Relaxed structures: amorphous Ti56Ta34Zr10 oxide

A learned potential made each cell by melting and quenching, and DFT then relaxed it at 0 K.

A cell of the glass, with its volume free (O67Ta10Ti18Zr3), relaxed in r2SCAN+rVV10:
98
Lattice="10.5915 0 0 0 10.5915 0 0 0 10.5915" pbc="T T T"
Ta 9.835 1.193 0.026
O 1.962 1.585 0.11
O 8.009 1.057 0.26
O 1.426 4.088 0.472
Ti 10.243 4.31 0.541
Ta 5.71 7.873 0.511
O 6.265 5.907 0.596
O 4.458 9.321 0.662
O 4.961 1.314 0.842
O 8.465 3.936 0.975
O 3.872 7.072 1.294
O 0.147 10.421 1.274
Ti 10.372 8.638 1.356
O 10.51 2.324 1.565
Ti 6.926 4.415 1.636
O 10.293 5.821 1.639
O 2.677 10.508 1.767
O 5.055 4.02 2.01
O 1.347 7.935 1.994
Ti 3.09 8.704 2.012
Ti 3.773 5.37 2.051
Ta 1.514 1.401 2.182
O 6.449 7.914 2.205
O 2.994 2.511 2.467
O 6.854 2.453 2.511
Ta 4.902 2.128 2.763
O 8.759 0.374 2.887
O 2.143 5.275 2.879
O 9.406 8.349 2.881
Ti 0.698 6.28 3.072
O 7.308 5.249 3.268
O 4.555 6.128 3.546
O 9.361 3.39 3.647
O 5.016 0.474 3.659
Ti 8.264 1.994 3.721
O 3.389 8.722 3.727
O 1.228 1.168 4.034
Zr 6.351 7.054 4.047
Ta 8.661 9.614 4.197
O 4.838 3.139 4.379
O 10.153 5.622 4.421
O 6.907 9.139 4.38
Ti 8.437 4.601 4.712
O 1.287 7.275 4.742
Ti 3.21 7.051 5.116
Ti 4.808 9.842 5.06
O 7.506 2.984 5.169
O 8.132 6.845 5.18
O 8.439 0.718 5.257
O 4.972 7.948 5.293
O 3.266 5.264 5.602
O 9.88 8.952 5.604
Ti 1.642 1.748 5.774
Ti 10.323 6.868 5.821
O 6.137 5.384 5.914
O 3.465 0.044 6.026
O 0.549 3.084 6.009
Ta 4.626 4.046 6.027
O 3.267 2.494 6.437
O 5.895 10.58 6.421
O 8.848 4.908 6.57
Ti 7.442 1.559 6.728
O 0.668 0.563 6.81
O 3.021 7.668 6.767
O 5.709 2.478 6.852
O 0.532 5.9 7.149
Ta 7.496 6.404 7.092
Ti 4.458 1.106 7.349
O 6.488 7.969 7.378
Ta 10.113 9.859 7.439
O 8.724 2.393 7.518
O 9.147 7.393 7.602
O 8.183 10.189 7.556
Zr 10.292 3.787 7.744
O 0.799 8.522 7.873
O 4.462 4.49 7.966
Ti 6.492 9.573 8.24
O 1.638 3.622 8.419
O 4.534 9.845 8.53
O 7.028 5.459 8.61
Zr 3.144 8.178 8.638
O 6.365 1.001 8.65
Ta 0.145 6.913 8.932
O 3.734 1.686 9.03
O 10.171 10.583 9.224
O 9.981 5.218 9.433
O 4.765 7.03 9.405
Ta 5.298 5.104 9.485
O 1.891 6.802 9.52
O 10.058 2.759 9.643
O 2.269 9.618 9.798
Ti 2.537 3.268 9.853
O 6.826 8.884 9.945
O 6.253 3.488 10.228
Ti 3.376 0.276 10.346
Ti 6.374 1.71 10.314
O 9.917 7.947 10.338
O 3.784 4.601 10.567

A cell of the glass, with its volume free (O70Ta12Ti17Zr3), relaxed in r2SCAN+rVV10:
102
Lattice="10.7821 0 0 0 10.7821 0 0 0 10.7821" pbc="T T T"
Ta 3.458 0.564 0.011
Ti 9.615 2.299 0.047
O 2.962 2.535 0.159
O 4.606 9.855 0.189
O 6.793 8.213 0.275
O 5.429 4.902 0.373
O 9.108 9.666 0.953
O 8.244 5.632 1.13
Ta 3.892 6.194 1.21
Zr 1.65 3.755 1.416
O 1.045 9.66 1.392
Ta 5.709 9.128 1.622
O 3.05 0.546 1.796
O 9.256 2.928 1.763
O 6.567 3.065 1.932
Ta 6.65 4.997 1.932
O 0.276 5.194 1.883
O 5.891 0.241 1.972
O 5.565 6.694 2.062
O 0.801 2.126 2.176
O 3.56 4.464 2.186
O 2.552 6.946 2.325
Ti 9.551 5.843 2.495
O 4.258 8.822 2.71
Ti 1.475 0.442 2.764
O 7.2 8.993 2.904
Ta 8.989 9.563 2.93
O 8.165 0.64 3.023
O 9.693 7.628 2.984
Ta 6.384 1.596 3.134
O 10.406 0.173 3.183
Ti 9.655 1.967 3.234
O 8.045 5.102 3.475
O 4.596 2.206 3.68
O 5.69 4.682 3.792
O 1.987 3.976 3.949
Ta 2.902 8.031 3.875
O 1.922 9.735 3.853
Ti 3.93 3.837 3.959
O 7.797 2.638 4.338
O 1.893 1.297 4.394
O 10.385 2.874 4.621
O 10.332 5.596 4.62
O 3.845 6.63 4.743
O 1.205 7.622 4.749
O 6.381 0.481 4.942
O 9.386 9.186 4.923
Ti 10.267 7.498 5.071
Ta 7.166 4.638 5.191
Ta 0.725 4.279 5.331
O 3.833 9.288 5.276
Ti 2.467 10.725 5.388
O 8.016 6.464 5.725
O 6.119 3.059 5.939
O 3.841 3.989 5.859
Ti 7.404 1.562 5.985
O 3.946 0.879 6.084
O 1.96 5.523 6.235
O 5.804 5.568 6.263
O 8.806 0.564 6.616
Ta 3.782 6.03 6.577
O 7.232 9.118 6.64
Zr 5.297 9.945 6.552
O 8.21 3.919 6.705
Ti 4.571 2.427 6.765
O 10.31 7.878 6.913
O 1.514 10.165 6.865
O 5.149 7.777 6.951
Ta 6.928 7.14 7.146
Ti 9.084 9.581 7.071
O 0.48 3.611 7.165
O 6.161 1.077 7.448
O 2.82 7.494 7.649
O 3.652 2.656 8.244
Ti 2.409 9.372 8.204
O 4.092 9.97 8.18
Ti 7.788 4.343 8.434
O 8.302 7.933 8.431
O 3.886 5.342 8.456
O 9.419 5.566 8.525
O 6.838 5.902 8.59
Ti 10.287 7.227 8.735
O 9.867 9.818 8.717
Ti 10.752 4.207 8.784
O 6.353 3.27 8.935
O 0.909 5.865 9.025
O 9.137 3.217 9.176
Ti 2.623 6.549 9.304
Ti 6.669 1.271 9.421
O 1.259 8.293 9.392
O 7.158 10.268 9.361
Zr 4.338 3.646 9.848
O 2.018 10.584 9.757
Ti 8.104 8.911 10.107
O 5.078 1.556 10.274
O 9.882 7.881 10.409
O 0.432 3.503 10.464
O 10.521 0.782 10.637
O 7.887 1.649 10.634
O 3.683 7.412 10.551
Ta 0.192 9.684 10.581
O 2.786 5.086 10.704

A cell of the glass, with its volume free (O67Ta10Ti18Zr3), relaxed in r2SCAN+rVV10:
98
Lattice="10.6448 0 0 0 10.6448 0 0 0 10.6448" pbc="T T T"
Ta 3.936 1.609 0.05
O 0.159 5.06 -0.001
Ti 8.716 8.08 0.209
O 5.704 0.943 0.443
O 2.405 3.019 0.353
O 9.994 9.349 0.587
Ta 10.031 0.551 0.775
O 1.194 7.142 0.815
O 8.846 6.405 0.898
O 4.097 8.167 0.87
O 10.297 2.617 0.97
O 7.026 8.813 0.984
O 3.059 0.55 1.312
Ti 7.136 1.97 1.341
O 4.54 3.442 1.343
O 3.198 5.617 1.354
Ta 10.514 6.042 1.844
O 8.616 0.888 2.233
O 7.368 3.578 2.212
O 6.413 6.33 2.198
Ti 2.743 7.563 2.153
Ti 5.685 7.923 2.179
O 1.135 4.393 2.346
O 0.48 0.71 2.396
Ta 3.093 4.04 2.493
Ti 0.436 2.679 2.696
O 9.908 7.769 2.672
O 6.175 1.283 2.798
O 1.841 9.081 2.868
Ti 2.468 0.217 3.061
O 2.315 2.374 3.063
O 9.451 5.061 3.122
O 4.167 7.474 3.245
Ta 7.55 5.079 3.349
O 1.347 6.643 3.365
O 6.419 9.018 3.683
O 4.094 10.485 3.76
Ti 9.307 0.691 3.98
Ti 0.298 8.32 4.02
O 10.051 2.419 4.175
O 3.195 4.996 4.16
Ta 5.838 0.328 4.334
O 5.781 4.629 4.338
O 7.591 6.719 4.476
O 10.095 9.805 4.538
O 1.813 0.649 4.772
O 7.802 0.622 4.843
O 8.037 3.935 4.977
O 5.487 1.941 5.282
Zr 1.475 5.978 5.412
O 10.271 7.081 5.392
Ta 6.736 8.097 5.438
Ti 4.539 5.491 5.483
O 1.931 8.123 5.602
Ti 6.377 3.378 5.744
O 0.554 4.308 5.799
O 5.281 7.076 5.936
O 3.054 3.044 6.064
O 5.908 9.807 6.11
Ta 2.095 1.424 6.425
Zr 9.551 3.46 6.396
O 0.059 1.548 6.637
O 3.881 0.701 6.707
O 3.069 5.589 6.685
O 5.179 4.344 6.804
O 8.011 8.083 6.815
O 7.474 2.874 7.157
O 9.107 5.337 7.197
Ta 9.602 7.123 7.278
Ti 1.876 8.579 7.345
O 10.528 8.991 7.529
O 1.744 10.476 7.546
O 0.942 6.671 7.551
Ti 3.25 3.918 7.666
O 3.767 8.726 7.701
Ti 4.865 10.341 7.749
Ti 10.476 0.153 7.965
O 8.779 0.525 8.041
O 1.883 2.683 8.168
O 6.356 0.693 8.585
O 9.587 3.041 8.625
Ta 7.832 2.065 8.836
O 4.301 3.334 9.229
O 2.232 4.956 9.226
O 3.743 0.525 9.264
O 9.857 7.159 9.294
O 2.151 7.965 9.326
O 8.038 8.953 9.384
O 5.421 9.095 9.359
O 4.536 6.204 9.619
Ti 0.937 6.504 9.615
Ti 3.992 7.936 9.564
O 0.299 0.916 9.755
Zr 0.697 3.243 9.821
Ti 6.787 10.026 10.076
O 7.111 2.985 10.29
Ti 3.802 4.707 10.393
O 8.241 0.831 10.55

A cell of the glass, with its volume free (O67Ta10Ti17Zr4), relaxed in r2SCAN+rVV10:
98
Lattice="10.5319 0 0 0 10.5319 0 0 0 10.5319" pbc="T T T"
O 8.74 1.386 0.022
O 4.388 7.985 0.006
O 1.593 8.951 0.266
O 0.992 0.89 0.423
Ti 6.763 5.024 0.409
O 5.782 1.5 0.557
O 1.84 4.641 0.701
O 8.53 5.053 0.906
Ti 3.259 3.578 0.98
Ti 7.492 0.451 1.14
O 9.15 8.226 1.118
O 6.578 6.902 1.173
Ti 10.158 1.47 1.337
O 3.39 10.303 1.348
O 10.202 3.3 1.369
O 2.543 7.012 1.528
O 6.162 9.593 1.557
O 0.108 6.051 1.901
O 6.131 4.332 1.957
Ti 2.535 8.742 2.132
O 8.961 0.264 2.182
Ta 4.781 0.857 2.21
O 3.701 2.348 2.366
O 3.492 4.799 2.636
Ti 6.122 7.896 2.637
Ti 1.812 5.69 2.679
O 0.695 8.671 2.655
Ti 9.406 4.686 2.762
O 6.66 1.442 2.861
Ti 9.501 7.802 2.885
O 4.327 8.348 3.023
O 0.649 1.285 3.286
Ti 5.196 4.863 3.381
O 0.725 4.184 3.546
O 7.635 8.499 3.541
O 8.499 3.345 3.624
O 8.9 6.19 3.607
O 5.881 6.421 3.763
O 4.615 0.301 3.943
O 2.432 9.492 3.998
Ti 0.659 10.078 4.092
O 1.995 6.442 4.308
Ti 1.17 2.655 4.44
O 9.718 8.975 4.445
O 5.665 3.51 4.535
Ta 7.256 2.253 4.559
Ti 4.184 9.195 4.772
O 8.312 0.72 4.931
O 2.881 2.595 5.096
Ta 7.968 9.419 5.363
O 6.06 9.346 5.46
O 4.079 7.571 5.692
O 0.848 0.005 5.805
O 0.111 2.71 5.879
O 5.779 1.598 5.954
Ta 4.398 3.017 6.138
O 4.159 4.973 6.083
O 7.834 3.331 6.204
Ta 2.581 6.53 6.163
O 3.658 10.152 6.426
O 9.719 5.66 6.506
O 8.658 8.053 6.51
O 1.619 4.859 6.654
O 6.707 6.142 6.67
O 1.531 7.952 6.711
Ti 1.972 9.848 7.123
Ta 0.042 4.068 7.198
O 7.761 10.258 7.229
Zr 5.565 10.379 7.437
Ta 8.341 6.526 7.48
Ti 5.237 5.72 7.693
O 3.869 2.344 7.797
O 5.689 3.884 7.767
O 9.178 2.013 8.093
Ta 7.664 3.134 8.059
O 3.476 6.358 8.142
O 5.804 8.547 8.143
O 1.704 0.692 8.327
O 6.55 1.514 8.468
O 8.839 4.669 8.542
O 2.694 9.01 8.715
Ti 8.655 0.301 8.793
O 0.671 3.781 8.937
O 10.035 9.681 8.983
O 4.435 0.326 9.197
O 8.532 7.408 9.197
O 6.217 6.069 9.283
Ta 5.013 2.379 9.471
O 0.56 6.697 9.715
Ta 2.513 0.105 9.933
O 6.871 3.486 9.882
Zr 2.707 7.311 9.858
Zr 6.292 8.212 10.039
O 7.475 9.928 9.981
Ti 10.044 8.205 10.094
O 3.203 2.062 10.367
O 4.534 4.147 10.367
Zr 10.439 4.814 10.475

A cell of the glass, with its volume free (O70Ta12Ti18Zr2), relaxed in r2SCAN+rVV10:
102
Lattice="10.9039 0 0 0 10.9039 0 0 0 10.9039" pbc="T T T"
O 4.162 3.138 0.069
Ti 5.959 3.64 0.14
Ta 9.411 4.317 0.089
O 9.403 6.303 0.215
O 1.559 10.575 0.238
Ti 0.519 1.117 0.333
O 9.653 2.39 0.415
O 1.304 7.652 0.359
O 6.902 2.086 0.572
O 3.228 5.615 0.671
Ti 2.217 3.986 0.784
Ta 8.372 1.026 1.134
O 1.557 2.319 1.145
O 0.521 4.915 1.105
Zr 2.666 9.183 1.124
O 7.57 10.099 1.088
Ta 10.837 6.821 1.293
O 4.231 10.398 1.281
O 5.85 4.984 1.389
O 9.913 8.64 1.383
O 4.299 7.81 1.734
Ti 5.691 9.523 1.655
O 10.324 0.363 1.762
O 8.547 4.275 1.884
Ta 4.139 5.996 2.272
O 3.254 4.017 2.523
O 1.447 9.275 2.73
O 7.893 6.777 2.774
O 5.901 0.243 2.851
Ti 7.298 5.028 2.905
O 8.313 1.248 3.003
Ti 10.726 9.953 2.968
O 10.734 6.98 3.148
O 5.847 8.672 3.405
O 2.682 6.329 3.528
O 6.609 3.168 3.747
O 5.465 5.43 3.76
O 9.328 9.12 4.041
Ta 6.722 1.202 4.143
Ti 2.397 4.059 4.108
Ti 8.896 7.286 4.213
O 1.906 2.344 4.269
O 0.676 4.818 4.252
O 10.852 0.188 4.451
O 8.344 5.127 4.581
Ti 1.222 6.859 4.762
Ti 5.445 3.962 5.043
O 10.252 2.771 5.233
Ta 5.825 8.7 5.232
O 7.05 10.335 5.171
Ta 10.009 4.62 5.322
O 1.576 8.606 5.328
O 5.212 1.819 5.373
O 3.687 4.21 5.381
O 10.268 6.69 5.421
O 7.537 7.692 5.524
O 8.13 1.486 5.684
O 4.752 7.147 5.704
O 4.367 9.917 5.736
Zr 9.228 10.509 5.654
Ta 0.909 1.721 5.783
O 1.935 6.069 6.217
O 2.475 0.531 6.266
O 6.149 4.435 6.607
Ti 2.461 9.512 6.567
O 10.731 0.504 6.844
Ta 4.437 0.785 6.934
O 9.451 8.885 6.922
O 1.308 3.061 7.034
Ti 3.761 6.383 7.022
O 10.366 4.831 7.115
Ti 7.777 1.569 7.464
O 6.257 8.824 7.466
O 3.059 8.02 7.595
Ta 7.97 7.982 7.631
O 6.089 1.157 7.821
O 8.017 6.121 7.809
O 8.666 0.103 7.937
O 8.248 3.253 7.931
O 3.65 2.113 8.003
O 3.127 4.873 8.048
O 1.254 9.676 8.01
Ti 7.117 4.596 8.218
Ta 1.027 4.684 8.218
O 4.148 10.291 8.214
O 4.982 6.746 8.477
Ti 10.503 10.706 8.639
O 1.009 6.542 8.744
Ta 4.775 8.585 9.003
Ti 3.745 3.483 9.128
O 5.551 4.026 9.188
Ti 1.373 8.22 9.259
O 0.378 1.202 9.351
O 10.525 4.264 9.483
O 8.065 8.308 9.469
O 10.567 8.998 9.661
O 1.973 3.781 9.812
O 3.098 8.577 10.012
O 7.695 4.39 10.192
O 9.242 0.044 10.406
O 5.678 8.887 10.564
Ti 8.962 9.177 10.813

A cell of the glass, with its volume free (O69Ta10Ti18Zr4), relaxed in r2SCAN+rVV10:
101
Lattice="10.7112 0 0 0 10.7112 0 0 0 10.7112" pbc="T T T"
O 5.659 1.35 0.023
O 4.256 8.353 0.034
Ti 4.799 10.167 0.052
O 7.306 3.313 0.245
O 0.899 0.444 0.449
O 6.225 6.516 0.437
O 2.154 3.694 0.548
O 8.639 10.169 0.508
Ta 0.855 2.407 0.591
O 9.337 5.155 0.726
Zr 2.474 7.782 0.898
O 3.682 6.105 1.097
O 8.941 7.695 1.161
O 4.66 4.033 1.409
Ta 5.961 2.593 1.473
O 2.991 9.902 1.486
O 5.99 9.914 1.459
O 0.52 8.894 1.819
O 10.373 3.041 1.904
Ta 5.486 5.813 2.075
Ta 9.132 9.329 2.133
Ti 1.541 10.508 2.266
O 1.815 1.715 2.418
O 4.841 1.385 2.506
Ti 10.215 4.774 2.456
O 0.575 6.199 2.497
O 7.277 1.855 2.747
O 10.117 0.216 2.814
O 6.504 4.272 2.752
O 2.632 7.672 2.95
O 6.966 6.864 3.059
Ta 5.855 10.623 3.196
O 7.695 9.747 3.42
O 8.834 4.888 3.612
O 9.623 7.942 3.646
Ta 0.907 7.743 3.708
O 4.742 9.203 3.687
O 4.664 6.21 3.789
Ti 7.672 3.232 3.97
O 0.698 4.063 4.143
O 1.385 9.732 4.106
Zr 2.245 2.654 4.173
Ti 8.182 6.656 4.333
Ti 10.041 0.872 4.545
O 4.008 3.515 4.45
O 3.47 0.902 4.552
O 9.084 2.377 4.709
Ti 4.408 7.901 4.919
O 6.295 0.376 5.101
O 0.997 1.297 5.181
O 6.386 3.072 5.215
Ti 5.149 4.822 5.247
O 0.948 6.691 5.214
O 6.893 5.537 5.469
Ti 7.658 9.642 5.626
O 9.337 10.367 5.618
Ti 2.418 10.543 5.616
Ti 0.349 4.968 5.73
O 8.046 7.892 5.678
O 2.899 8.618 5.76
Zr 4.847 1.854 6.002
O 5.699 8.691 6.018
O 9.39 5.679 6.072
O 4.336 6.368 6.163
O 2.132 4.604 6.382
O 2.813 2.118 6.63
O 4.091 10.628 6.708
O 4.725 4.066 6.904
O 10.688 3.543 7.043
Zr 7.823 5.587 7.382
O 1.654 10.215 7.385
O 7.479 9.955 7.47
Ti 3.483 5.504 7.551
Ti 5.483 9.797 7.556
Ta 1.655 3.124 7.705
O 2.074 6.782 7.73
O 5.707 1.364 7.779
Ti 2.569 8.432 7.751
O 4.327 8.399 8.167
O 6.753 6.938 8.338
O 7.486 3.844 8.416
O 2.483 4.378 8.861
O 10.253 10.704 8.899
O 9.219 5.598 8.999
Ti 6.357 2.368 9.147
O 1.534 1.956 9.232
O 4.298 6.009 9.212
O 7.84 1.258 9.292
O 9.155 8.3 9.308
Ta 8.524 10.203 9.263
Ta 1.53 10.668 9.305
O 6.103 9.505 9.491
Ti 5.553 7.387 9.632
O 1.85 8.818 9.561
O 3.425 0.162 9.676
O 4.86 3.483 9.674
Ti 8.737 3.992 10.009
O 10.149 2.939 10.066
Ta 9.785 6.875 10.397
Ti 3.689 4.561 10.455
O 0.895 6.797 10.613
